Relaxed point defects in ScInS2 (P63/mmc)

Each is one defect in a periodic cell, named by the atoms that it adds and removes. Nearby atoms may have rearranged, and its site needn't be the most stable one. Unless it was free, the lattice is the bulk crystal's, which may come from another functional.

In in place of one S atom (In15S27Sc14, charge +2, atomic moments summing to 0.5 μB), loosely relaxed in r2SCAN:
56
Lattice="7.4757 6.4742 0 -1.8689 9.7112 0 0 0 14.8899" pbc="T T T"
S -0.069 8.653 1.329
S 1.866 5.388 1.383
S 5.655 5.442 1.369
S 3.735 8.708 1.354
S 1.817 11.947 1.351
S 5.575 11.864 1.362
In 0.177 1.994 2.333
In 3.691 4.393 3.45
In 5.619 14.041 3.378
In 3.729 10.793 3.467
In 2.09 7.689 3.611
In 0.416 10.471 4.052
In -0.028 4.291 4.319
In 5.577 7.484 4.288
S 1.807 5.37 5.979
S 5.595 5.44 6.005
S 3.757 8.63 6.035
S 5.624 11.83 6
S 1.808 11.856 6.02
S -0.041 2.151 6.116
S -0.037 8.66 6.056
Sc 3.719 12.93 7.387
Sc 1.869 3.237 7.496
Sc -0.014 6.474 7.451
Sc 3.714 6.481 7.457
Sc 1.841 9.711 7.477
Sc 5.578 9.729 7.535
Sc 5.589 16.159 7.524
S 0.004 4.337 8.902
S 3.759 4.311 8.859
S 1.855 7.542 8.887
S 5.563 7.536 8.913
S -0.003 10.782 8.924
S 3.705 10.828 8.897
S 5.567 13.983 8.883
In 5.614 5.397 11.024
In 5.608 11.827 11.039
In 1.841 11.89 11.035
In 1.854 5.412 11.1
In 0.022 8.624 11.122
In -0.018 2.175 11.236
In 3.727 8.602 11.176
S -0.012 4.289 13.438
S 3.771 4.394 13.37
S 1.86 7.57 13.416
S 5.621 7.607 13.443
S -0.046 10.838 13.417
S 3.687 10.822 13.365
S 5.618 13.978 13.35
Sc 1.981 3.348 14.708
Sc 5.485 9.806 14.739
Sc 5.596 16.055 14.678
Sc 0.019 6.446 14.84
Sc 1.81 9.743 14.827
Sc 3.726 12.976 14.818
Sc 3.739 6.536 14.852

In in place of one S atom (In15S27Sc14, charge -2, atomic moments summing to 0.5 μB), loosely relaxed in r2SCAN:
56
Lattice="7.4757 6.4742 0 -1.8689 9.7112 0 0 0 14.8899" pbc="T T T"
S 1.886 5.446 1.308
S 5.563 5.438 1.253
S -0.015 8.623 1.302
S 3.686 8.69 1.278
S 1.883 11.912 1.298
S 5.568 11.95 1.297
In 0.117 2.108 2.3
In 0.084 4.715 3.443
In 5.422 7.183 3.615
In 0.458 10.389 3.602
In 4.326 4.155 3.735
In 2.067 7.285 3.774
In 3.638 10.397 3.754
In 5.868 13.696 3.806
S -0.063 2.184 6.123
S 1.849 5.418 6.106
S -0.066 8.662 6.106
S 1.839 11.898 6.115
S 5.546 11.906 6.143
S 5.556 5.447 6.174
S 3.688 8.665 6.156
Sc 1.808 3.243 7.455
Sc -0.036 6.494 7.493
Sc 3.686 6.498 7.54
Sc 7.43 6.533 7.504
Sc 1.819 9.744 7.514
Sc 5.592 9.73 7.5
Sc 3.69 12.979 7.524
S -0.021 4.347 8.941
S 3.687 4.34 8.986
S 1.817 7.585 8.985
S 5.567 7.588 8.981
S -0.034 10.827 8.955
S 3.698 10.825 8.976
S 5.577 14.049 8.981
In 1.807 5.406 11.12
In 5.595 5.457 11.077
In -0.029 8.698 11.145
In 1.825 11.885 11.087
In 5.613 11.863 11.078
In 3.742 8.663 11.196
In -0.024 2.208 11.278
S 3.699 4.355 13.346
S 1.847 7.591 13.326
S 5.608 14.073 13.349
S -0.008 4.295 13.44
S 5.63 7.629 13.414
S -0.052 10.841 13.402
S 3.747 10.808 13.36
Sc 1.895 3.281 14.844
Sc -0.015 6.502 14.796
Sc 3.722 6.528 14.771
Sc 7.47 6.476 14.828
Sc 1.84 9.755 14.793
Sc 3.713 12.98 14.76
Sc 5.586 9.768 14.881

In in place of one Sc atom (In15S28Sc13, charge -2), relaxed in r2SCAN:
56
Lattice="7.4757 6.4742 0 -1.8689 9.7112 0 0 0 14.8899" pbc="T T T"
Sc 1.884 9.701 0.032
Sc 3.74 12.953 0.03
Sc 5.624 9.733 0.056
S 1.845 5.398 1.362
S 3.773 8.615 1.442
S 1.851 11.874 1.425
S 5.609 11.934 1.449
S 0.009 2.311 1.538
S 5.472 5.358 1.52
S 0.1 8.564 1.484
In 3.592 4.328 3.453
In 0.03 4.352 3.529
In 1.957 7.502 3.483
In 5.652 7.474 3.671
In 0.073 10.754 3.735
In 5.671 14.038 3.737
In 3.735 10.762 4.022
S 0.007 2.161 5.997
S 5.609 5.389 5.988
S 0.004 8.634 6.019
S 3.737 8.651 6.005
S 1.872 11.853 6.018
S 5.589 11.884 6.005
S 1.852 5.405 6.052
Sc 1.866 3.241 7.424
Sc 0.006 6.484 7.439
Sc 3.736 6.455 7.407
Sc -1.866 9.707 7.44
Sc 5.602 9.708 7.441
Sc 1.871 9.727 7.475
Sc 3.747 12.953 7.457
S 3.755 10.786 8.828
S 0.02 4.304 8.877
S 3.74 4.334 8.867
S 1.874 7.533 8.879
S 5.608 7.554 8.86
S -0.003 10.803 8.889
S 5.604 14.023 8.89
In 1.876 5.427 10.866
In -0.058 2.151 11.109
In 5.54 5.43 11.142
In -0.045 8.716 11.225
In 3.651 8.69 11.385
In 5.585 11.838 11.361
In 2.018 11.863 11.428
S 5.6 13.879 13.344
S -0.001 4.257 13.432
S 1.836 7.575 13.438
S 5.507 7.626 13.396
S 0.141 10.83 13.36
S 3.758 4.317 13.456
S 3.764 10.792 13.517
Sc 1.867 3.235 14.849
Sc -0.016 6.458 14.824
Sc 3.725 6.49 14.848
In 0.001 0.005 14.882

In in place of one Sc atom (In15S28Sc13, charge -1, atomic moments summing to 0.6 μB), relaxed in r2SCAN:
56
Lattice="7.4757 6.4742 0 -1.8689 9.7112 0 0 0 14.8899" pbc="T T T"
Sc 1.877 9.704 0.026
Sc 5.618 9.728 0.037
Sc 3.733 12.948 0.02
S 1.862 5.4 1.398
S 3.752 8.62 1.436
S 1.85 11.879 1.429
S 5.611 11.909 1.436
S 0.007 2.238 1.492
S 5.538 5.38 1.478
S 0.042 8.599 1.455
In 3.685 4.325 3.49
In 1.915 7.541 3.53
In -0.009 4.333 3.557
In 5.625 7.516 3.703
In 0.037 10.768 3.767
In 5.645 14.033 3.768
In 3.73 10.778 3.987
S -0.001 2.158 5.996
S 1.854 5.405 6.012
S 5.609 5.39 5.99
S 0.005 8.64 6.01
S 3.737 8.653 6.005
S 1.876 11.854 6.012
S 5.588 11.878 6.003
Sc 1.866 3.245 7.415
Sc 0.007 6.482 7.429
Sc 3.734 6.458 7.405
Sc -1.868 9.704 7.44
Sc 5.597 9.711 7.45
Sc 1.875 9.726 7.476
Sc 3.748 12.95 7.464
S 0.021 4.309 8.874
S 3.737 4.332 8.87
S 1.872 7.531 8.876
S 5.609 7.55 8.867
S -0.005 10.802 8.885
S 3.753 10.788 8.867
S 5.61 14.024 8.894
In 1.879 5.409 10.895
In -0.033 2.157 11.082
In 5.574 5.418 11.113
In -0.014 8.67 11.192
In 3.695 8.65 11.339
In 5.62 11.854 11.335
In 1.926 11.865 11.393
S -0.003 4.283 13.446
S 1.858 7.571 13.445
S 5.567 7.592 13.425
S 0.072 10.808 13.403
S 5.604 13.953 13.391
S 3.757 4.314 13.453
S 3.751 10.789 13.482
Sc -0.007 6.462 14.845
In 0 0.006 14.884
Sc 1.874 3.243 14.86
Sc 3.734 6.489 14.856
